Relaxed structures: Pnma La2TiO5(001) on F-43m HoNiSb(110)

2 cells of La2TiO5(001) on 3 of HoNiSb(110), with [010] along [1-1-2]; the film is strained by −1.2% and −2.0% in the plane and +1.9% along its normal. The learned potential PET-MAD placed the film on the substrate, for up to three pairs of terminations. DFT then relaxed up to 6 Å on each side of the interface, with the rest of the substrate held and the rest of the film rigid, and the same atoms of each slab alone.

The strained slab of Pnma La2TiO5(001) alone (32 La, 80 O and 16 Ti atoms), relaxed in r2SCAN+rVV10:
128
Lattice="4.4356 6.2729 0 -8.8712 6.2729 0 0 0 38.4" pbc="T T F"
O -6.042 6.109 6.616
La -6.65 8.076 6.865
La -3.211 10.957 7.54
O 0.4 0.755 7.679
O -5.432 9.924 7.654
O -2.259 10.13 9.235
O -6.794 8.322 9.287
Ti 2.845 4.028 9.421
Ti 0.47 0.924 9.543
O -4.634 11.616 9.543
O 1.355 4.976 9.729
O -0.863 1.908 10.158
La -0.943 4.306 10.63
La 1.229 7.445 10.59
O -3.12 3.485 10.717
O -0.925 6.618 10.714
O -5.416 9.715 11.108
O -7.569 6.643 11.18
La -3.045 10.472 11.282
La -5.388 7.393 11.376
O -3.184 8.123 12.042
O -5.317 5.097 12.07
Ti -3.916 4.04 12.34
Ti -1.716 7.166 12.343
O -2.362 5.291 12.41
O -0.208 8.466 12.388
O 0.044 3.618 12.605
O 2.193 6.73 12.576
La 0.046 1.211 13.073
La 2.303 4.353 13.1
O -6.435 8.165 13.382
O -4.268 11.338 13.42
O -3.615 3.819 14.197
O -1.397 6.955 14.197
La -1.251 4.503 14.508
La 0.967 7.639 14.508
O -1.231 2.122 14.992
O 0.987 5.258 14.992
O -7.712 6.72 15.231
O -5.494 9.857 15.231
Ti -6.184 7.996 15.269
Ti -3.966 11.132 15.269
O -4.834 6.983 15.773
O -2.616 10.12 15.773
La -4.734 4.602 16.303
La -2.516 7.738 16.303
O -2.489 5.38 16.451
O -0.271 8.517 16.451
O -6.926 8.515 16.946
O -4.708 11.652 16.946
La -0.3 1.464 17.092
La 1.918 4.601 17.092
O -0.398 3.846 17.622
O 1.82 6.982 17.622
Ti -1.745 4.861 18.13
Ti 0.473 7.997 18.13
O -3.274 3.583 18.169
O -1.056 6.719 18.169
O -5.66 5.258 18.404
O -3.442 8.394 18.404
La -5.685 7.637 18.886
La -3.467 10.773 18.886
O -8.049 6.955 19.196
O -5.831 10.091 19.196
O -1.997 5.035 19.997
O 0.221 8.172 19.997
La -4.361 4.355 20.304
La -2.143 7.492 20.304
O -4.386 6.729 20.787
O -2.168 9.865 20.787
O -6.77 8.406 21.023
O -4.552 11.543 21.023
Ti 0.572 0.865 21.061
Ti 2.79 4.001 21.061
O -0.784 1.873 21.555
O 1.434 5.01 21.555
La -0.88 4.258 22.104
La 1.338 7.394 22.104
O -3.125 3.479 22.251
O -0.907 6.615 22.251
O -7.565 6.616 22.745
O -5.347 9.752 22.745
La -5.316 7.394 22.888
La -3.099 10.53 22.888
O -5.218 5.012 23.43
O -3 8.149 23.43
Ti -3.866 4.001 23.929
Ti -1.648 7.138 23.929
O -2.337 5.273 23.966
O -0.119 8.409 23.966
O 0.044 3.59 24.209
O 2.261 6.726 24.209
La 0.074 1.218 24.691
La 2.292 4.355 24.691
O -6.435 8.172 25
O -4.217 11.309 25
O -3.566 3.789 25.781
O -1.348 6.926 25.781
La -1.246 4.503 26.098
La 0.972 7.64 26.098
O -1.166 2.093 26.648
O 1.052 5.229 26.648
O -7.618 6.657 26.783
Ti -6.103 7.931 26.833
O -5.4 9.794 26.783
Ti -3.886 11.068 26.833
O -4.657 6.915 27.042
O -2.439 10.051 27.042
La -4.783 4.653 27.893
La -2.565 7.79 27.893
O -2.422 5.334 28.089
O -0.204 8.47 28.089
O -6.9 8.501 28.439
O -4.682 11.638 28.439
La -0.16 1.38 28.625
La 2.058 4.517 28.625
O -0.275 3.813 29.366
O 1.942 6.95 29.366
Ti -1.685 4.809 29.714
Ti 0.533 7.946 29.714
O -3.127 3.477 29.801
O -0.909 6.614 29.801
O -5.47 5.186 30.012
O -3.252 8.322 30.012
O -2.328 5.264 31.534
O -0.11 8.401 31.534
La -4.416 4.387 31.589
La -2.198 7.524 31.589
